Relaxed structures: RhAgP2O8

Biaxial strain was applied to RhAgP2O8 in the (001) plane. Positive strain is tensile. Indices refer to the conventional cell of the ordered crystal (C2/m). The atoms and the rest of the lattice relaxed, so that the only stress is the imposed one.

RhAgP2O8 (C2/m), +1% biaxial strain in the (001) plane, spin-polarized, relaxed in r2SCAN (VASP):
{"group": "C2/m", "cell": {"a": 8.048, "b": 5.26, "c": 6.889, "beta": 93.52}, "sites": [["Ag", "2a", 0, 0, 0], ["O", "4i", 0.2389, 0, 0.4586], ["O", "4i", 0.2474, 0.5, 0.9164], ["O", "8j", 0.04, 0.261, 0.7068], ["P", "4i", 0.1563, 0.5, 0.7193], ["Rh", "2c", 0, 0, 0.5]]}

RhAgP2O8 (C2/m), +1% biaxial strain in the (001) plane, spin-polarized, relaxed in PBEsol (VASP) (doubtful):
{"group": "C2/m", "cell": {"a": 8.084, "b": 5.246, "c": 6.896, "beta": 93.98}, "sites": [["Ag", "2a", 0, 0, 0], ["O", "4i", 0.2376, 0, 0.4627], ["O", "4i", 0.2496, 0, 0.0842], ["O", "8j", 0.0409, 0.2596, 0.7048], ["P", "4i", 0.1589, 0.5, 0.7169], ["Rh", "2c", 0, 0, 0.5]]}

RhAgP2O8 (C2/m), +2% biaxial strain in the (001) plane, spin-polarized, relaxed in r2SCAN (VASP):
{"group": "C2/m", "cell": {"a": 8.127, "b": 5.312, "c": 6.832, "beta": 93.94}, "sites": [["Ag", "2a", 0, 0, 0], ["O", "4i", 0.2372, 0, 0.4588], ["O", "4i", 0.249, 0.5, 0.918], ["O", "8j", 0.0425, 0.2627, 0.7062], ["P", "4i", 0.1578, 0.5, 0.7188], ["Rh", "2c", 0, 0, 0.5]]}

RhAgP2O8 (C2/m), +2% biaxial strain in the (001) plane, spin-polarized, relaxed in PBEsol (VASP) (doubtful):
{"group": "C2/m", "cell": {"a": 8.164, "b": 5.298, "c": 6.844, "beta": 94.4}, "sites": [["Ag", "2a", 0, 0, 0], ["O", "4i", 0.2359, 0, 0.463], ["O", "4i", 0.248, 0, 0.0829], ["O", "8j", 0.0434, 0.2613, 0.7039], ["P", "4i", 0.1604, 0.5, 0.7162], ["Rh", "2c", 0, 0, 0.5]]}

RhAgP2O8 (C2/m), +3% biaxial strain in the (001) plane, spin-polarized, relaxed in r2SCAN (VASP):
{"group": "C2/m", "cell": {"a": 8.207, "b": 5.364, "c": 6.777, "beta": 94.35}, "sites": [["Ag", "2a", 0, 0, 0], ["O", "4i", 0.2355, 0, 0.4588], ["O", "4i", 0.2495, 0, 0.0802], ["O", "8j", 0.045, 0.2645, 0.7055], ["P", "4i", 0.1593, 0.5, 0.7184], ["Rh", "2c", 0, 0, 0.5]]}

RhAgP2O8 (C2/m), +3% biaxial strain in the (001) plane, spin-polarized, relaxed in PBEsol (VASP) (doubtful):
{"group": "C2/m", "cell": {"a": 8.244, "b": 5.35, "c": 6.793, "beta": 94.84}, "sites": [["Ag", "2a", 0, 0, 0], ["O", "4i", 0.2343, 0, 0.4631], ["O", "4i", 0.2466, 0, 0.0815], ["O", "8j", 0.046, 0.2629, 0.7031], ["P", "4i", 0.1618, 0.5, 0.7156], ["Rh", "2c", 0, 0, 0.5]]}

RhAgP2O8 (C2/m), +3% biaxial strain in the (001) plane, other dimensions held, spin-polarized, relaxed in r2SCAN (VASP):
{"group": "C2/m", "cell": {"a": 8.207, "b": 5.364, "c": 6.948, "beta": 93.22}, "sites": [["Ag", "2a", 0, 0, 0], ["O", "4i", 0.235, 0, 0.4598], ["O", "4i", 0.2492, 0.5, 0.9095], ["O", "8j", 0.0449, 0.2636, 0.7019], ["P", "4i", 0.1585, 0.5, 0.7152], ["Rh", "2c", 0, 0, 0.5]]}

RhAgP2O8 (C2/m), +3% biaxial strain in the (001) plane, other dimensions held, spin-polarized, relaxed in PBEsol (VASP) (doubtful):
{"group": "C2/m", "cell": {"a": 8.244, "b": 5.35, "c": 6.948, "beta": 93.66}, "sites": [["Ag", "2a", 0, 0, 0], ["O", "4i", 0.2339, 0, 0.4639], ["O", "4i", 0.2475, 0, 0.0909], ["O", "8j", 0.0459, 0.2621, 0.7001], ["P", "4i", 0.1611, 0.5, 0.713], ["Rh", "2c", 0, 0, 0.5]]}
